Relaxed structures from a DFT study of Ti substituting for Si at the (112)[1-10] symmetric tilt grain boundary in C11b MoSi2

They can include metastable forms and reference structures, such as a clean host or a free molecule. Learned potentials proposed many of the starting structures, and made any amorphous part.

A slab (Mo56Si111Ti), relaxed in r2SCAN with the first 20 atoms held:
168
Lattice="9.056 0 0 4.528 9.0347 0 0 0 40.27" pbc="T T F"
Si 5.659 2.78 17.809
Si 10.187 2.78 17.809
Si 5.659 7.297 17.809
Si 10.187 7.297 17.809
Si 3.395 4.061 18.023
Si 7.923 4.061 18.023
Si 7.923 8.578 18.023
Si 12.451 8.578 18.023
Mo 1.131 0.563 19.155
Mo 5.659 0.563 19.155
Mo 5.659 5.081 19.155
Mo 10.187 5.081 19.155
Si 3.395 4.065 20.284
Si 7.923 4.065 20.284
Si 7.923 8.582 20.284
Si 12.451 8.582 20.284
Si 5.659 2.782 20.499
Si 10.187 2.782 20.499
Si 5.659 7.3 20.499
Si 10.187 7.3 20.499
Si 3.396 2.139 6.498
Si 7.924 2.139 6.498
Si 3.396 6.656 6.499
Si 7.924 6.656 6.499
Mo 5.66 2.809 7.292
Mo 10.188 2.809 7.292
Mo 5.66 7.326 7.292
Mo 10.188 7.326 7.292
Si 3.396 3.993 7.931
Si 7.924 3.993 7.931
Si 7.924 8.511 7.931
Si 12.452 8.511 7.931
Si 1.132 0.597 8.425
Si 5.66 0.597 8.425
Si 5.66 5.115 8.425
Si 10.188 5.115 8.425
Mo 3.396 1.732 9.191
Mo 7.924 1.732 9.191
Mo 3.396 6.249 9.191
Mo 7.924 6.249 9.191
Si 5.66 2.846 9.805
Si 10.188 2.846 9.805
Si 5.66 7.363 9.805
Si 10.188 7.363 9.805
Si 3.396 3.993 10.471
Si 7.924 3.993 10.471
Si 7.924 8.511 10.471
Si 12.452 8.511 10.471
Mo 1.132 0.601 11.131
Mo 5.66 0.601 11.131
Mo 5.66 5.118 11.131
Mo 10.188 5.118 11.131
Si 3.396 1.725 11.763
Si 7.924 1.725 11.763
Si 3.396 6.242 11.763
Si 7.924 6.242 11.763
Si 5.66 2.868 12.448
Si 10.188 2.868 12.448
Si 5.66 7.385 12.448
Si 10.188 7.385 12.448
Mo 3.396 3.997 13.073
Mo 7.924 3.997 13.073
Mo 7.924 8.514 13.073
Mo 12.452 8.514 13.073
Si 1.131 0.598 13.729
Si 5.66 0.598 13.729
Si 5.66 5.115 13.729
Si 10.188 5.115 13.729
Si 3.396 1.743 14.412
Si 7.923 1.743 14.412
Si 3.396 6.26 14.412
Si 7.923 6.26 14.412
Mo 5.659 2.866 15.064
Mo 10.187 2.866 15.064
Mo 5.659 7.384 15.064
Mo 10.187 7.384 15.064
Si 3.395 4.001 15.598
Si 7.923 4.001 15.598
Si 7.923 8.519 15.598
Si 12.451 8.519 15.598
Si 1.131 0.605 16.402
Si 5.659 0.605 16.402
Si 5.659 5.122 16.402
Si 10.187 5.122 16.402
Mo 3.395 1.738 16.955
Mo 7.923 1.738 16.955
Mo 3.395 6.256 16.955
Mo 7.923 6.256 16.955
Mo 3.394 1.741 21.354
Mo 7.923 1.741 21.354
Mo 3.394 6.259 21.354
Mo 7.922 6.259 21.354
Si 1.13 0.607 21.906
Si 5.658 0.607 21.904
Si 5.658 5.125 21.905
Si 10.186 5.124 21.903
Si 3.394 4.004 22.709
Si 7.922 4.004 22.709
Si 7.921 8.522 22.71
Si 12.451 8.522 22.71
Mo 5.658 2.869 23.245
Mo 10.186 2.869 23.244
Mo 5.658 7.387 23.246
Mo 10.186 7.386 23.244
Si 3.393 1.748 23.896
Si 7.922 1.748 23.896
Si 3.394 6.266 23.897
Si 7.921 6.266 23.897
Si 1.129 0.602 24.583
Si 5.658 0.601 24.573
Si 5.658 5.12 24.576
Si 10.186 5.118 24.57
Mo 3.394 4.003 25.237
Mo 7.921 4.003 25.237
Mo 7.922 8.519 25.239
Mo 12.449 8.519 25.239
Si 5.657 2.881 25.862
Si 10.185 2.878 25.86
Si 5.657 7.396 25.864
Si 10.185 7.397 25.86
Si 3.393 1.729 26.54
Si 7.921 1.729 26.54
Si 3.396 6.251 26.545
Si 7.918 6.251 26.545
Mo 1.129 0.612 27.182
Mo 5.657 0.611 27.175
Mo 5.657 5.132 27.181
Mo 10.185 5.128 27.174
Si 3.395 4.005 27.836
Si 7.919 4.005 27.836
Si 7.915 8.525 27.848
Si 12.455 8.525 27.848
Si 10.185 2.838 28.484
Si 5.657 2.858 28.505
Si 5.657 7.386 28.514
Si 10.185 7.372 28.498
Mo 3.394 1.736 29.13
Mo 7.919 1.735 29.13
Mo 3.396 6.249 29.139
Mo 7.918 6.249 29.139
Si 5.657 0.596 29.788
Si 5.657 5.139 29.82
Si 10.185 5.127 29.766
Si 1.129 0.633 29.931
Si 3.411 3.981 30.463
Si 7.903 3.981 30.464
Si 7.9 8.492 30.477
Si 12.47 8.492 30.477
Mo 5.657 2.836 31.081
Mo 10.185 2.89 31.058
Mo 5.657 7.38 31.097
Mo 10.185 7.363 31.07
Si 3.398 1.687 31.784
Si 7.916 1.688 31.783
Si 3.388 6.228 31.838
Si 7.926 6.228 31.838
Si 5.657 0.578 32.339
Si 10.184 5.142 32.314
Si 5.657 5.153 32.411
Ti 1.129 1.018 32.896
Mo 3.386 3.916 32.963
Mo 7.928 3.916 32.963
Mo 7.94 8.431 32.983
Mo 12.429 8.432 32.983
Si 5.657 7.634 33.667
Si 5.657 3.244 33.753
Si 10.185 7.77 33.784
Si 10.185 3.448 33.904

A slab (Mo56Si111Ti), relaxed in r2SCAN with the first 20 atoms held:
168
Lattice="9.056 0 0 4.528 9.0347 0 0 0 40.27" pbc="T T F"
Si 5.659 2.78 17.809
Si 10.187 2.78 17.809
Si 5.659 7.297 17.809
Si 10.187 7.297 17.809
Si 3.395 4.061 18.023
Si 7.923 4.061 18.023
Si 7.923 8.578 18.023
Si 12.451 8.578 18.023
Mo 1.131 0.563 19.155
Mo 5.659 0.563 19.155
Mo 5.659 5.081 19.155
Mo 10.187 5.081 19.155
Si 3.395 4.065 20.284
Si 7.923 4.065 20.284
Si 7.923 8.582 20.284
Si 12.451 8.582 20.284
Si 5.659 2.782 20.499
Si 10.187 2.782 20.499
Si 5.659 7.3 20.499
Si 10.187 7.3 20.499
Si 3.395 2.139 6.498
Si 7.923 2.139 6.498
Si 3.395 6.656 6.498
Si 7.923 6.656 6.498
Mo 5.659 2.809 7.292
Mo 10.187 2.809 7.292
Mo 5.659 7.327 7.292
Mo 10.187 7.327 7.292
Si 3.395 3.994 7.931
Si 7.923 3.994 7.931
Si 7.923 8.511 7.931
Si 12.451 8.511 7.931
Si 1.131 0.598 8.425
Si 5.659 0.598 8.425
Si 5.659 5.115 8.425
Si 10.187 5.115 8.425
Mo 3.395 1.732 9.191
Mo 7.923 1.732 9.191
Mo 3.395 6.249 9.191
Mo 7.923 6.249 9.191
Si 5.659 2.846 9.805
Si 10.187 2.846 9.805
Si 5.659 7.364 9.805
Si 10.187 7.364 9.805
Si 3.395 3.994 10.471
Si 7.923 3.994 10.471
Si 7.923 8.511 10.471
Si 12.451 8.511 10.471
Mo 1.131 0.601 11.131
Mo 5.659 0.601 11.131
Mo 5.659 5.119 11.131
Mo 10.187 5.119 11.131
Si 3.395 1.725 11.763
Si 7.923 1.725 11.763
Si 3.395 6.242 11.763
Si 7.923 6.242 11.763
Si 5.659 2.868 12.448
Si 10.187 2.868 12.448
Si 5.659 7.385 12.448
Si 10.187 7.385 12.448
Mo 3.395 3.997 13.074
Mo 7.923 3.997 13.074
Mo 7.923 8.514 13.074
Mo 12.451 8.514 13.074
Si 1.131 0.598 13.729
Si 5.659 0.598 13.729
Si 5.659 5.115 13.729
Si 10.187 5.115 13.729
Si 3.395 1.743 14.412
Si 7.923 1.743 14.412
Si 3.395 6.26 14.412
Si 7.923 6.26 14.412
Mo 5.659 2.866 15.064
Mo 10.187 2.866 15.064
Mo 5.659 7.384 15.064
Mo 10.187 7.384 15.064
Si 3.395 4.001 15.598
Si 7.923 4.001 15.598
Si 7.923 8.519 15.598
Si 12.451 8.519 15.598
Si 1.131 0.605 16.402
Si 5.659 0.605 16.402
Si 5.659 5.122 16.402
Si 10.187 5.122 16.402
Mo 3.395 1.738 16.956
Mo 7.923 1.738 16.956
Mo 3.395 6.256 16.955
Mo 7.923 6.256 16.955
Mo 3.395 1.741 21.355
Mo 7.923 1.741 21.355
Mo 3.395 6.259 21.355
Mo 7.923 6.259 21.355
Si 1.131 0.607 21.903
Si 5.659 0.607 21.902
Si 5.659 5.124 21.901
Si 10.187 5.124 21.903
Si 3.395 4.004 22.71
Si 7.923 4.004 22.71
Si 7.923 8.522 22.71
Si 12.451 8.522 22.71
Mo 5.659 2.869 23.245
Mo 10.187 2.869 23.246
Mo 5.659 7.387 23.246
Mo 10.187 7.387 23.247
Si 3.395 1.749 23.897
Si 7.923 1.749 23.897
Si 3.394 6.266 23.896
Si 7.923 6.266 23.896
Si 1.131 0.602 24.573
Si 5.659 0.601 24.572
Si 5.659 5.117 24.569
Si 10.187 5.118 24.574
Mo 3.394 4.003 25.24
Mo 7.923 4.003 25.24
Mo 7.923 8.52 25.24
Mo 12.451 8.52 25.24
Si 5.659 2.88 25.858
Si 10.186 2.88 25.861
Si 5.658 7.397 25.855
Si 10.187 7.396 25.861
Si 3.395 1.732 26.544
Si 7.922 1.732 26.544
Si 3.394 6.249 26.547
Si 7.923 6.249 26.547
Mo 1.131 0.613 27.177
Mo 5.659 0.61 27.176
Mo 5.659 5.129 27.17
Mo 10.187 5.131 27.181
Si 3.394 4.006 27.84
Si 7.923 4.006 27.84
Si 7.922 8.526 27.84
Si 12.451 8.526 27.84
Si 5.659 2.852 28.5
Si 10.186 2.857 28.504
Si 5.659 7.374 28.484
Si 10.187 7.373 28.509
Mo 3.401 1.737 29.136
Mo 7.917 1.737 29.136
Mo 3.397 6.252 29.148
Mo 7.92 6.252 29.148
Si 1.131 0.626 29.814
Si 5.659 0.604 29.79
Si 5.659 5.124 29.759
Si 10.187 5.124 29.801
Si 3.389 3.982 30.476
Si 7.928 3.982 30.476
Si 7.919 8.509 30.457
Si 12.454 8.509 30.457
Mo 5.659 2.873 31.082
Mo 10.186 2.857 31.078
Mo 5.658 7.398 31.053
Mo 10.186 7.374 31.083
Si 3.358 1.743 31.844
Si 7.959 1.743 31.843
Si 3.379 6.257 31.868
Si 7.938 6.257 31.868
Si 5.658 0.607 32.333
Si 5.658 5.062 32.261
Si 10.187 5.123 32.366
Si 1.131 0.593 32.483
Mo 3.388 3.949 32.983
Mo 7.929 3.949 32.983
Mo 7.92 8.495 32.953
Mo 12.453 8.495 32.953
Ti 5.659 7.278 33.639
Si 10.187 3.21 33.749
Si 5.658 3.305 33.822
Si 10.187 7.812 33.792
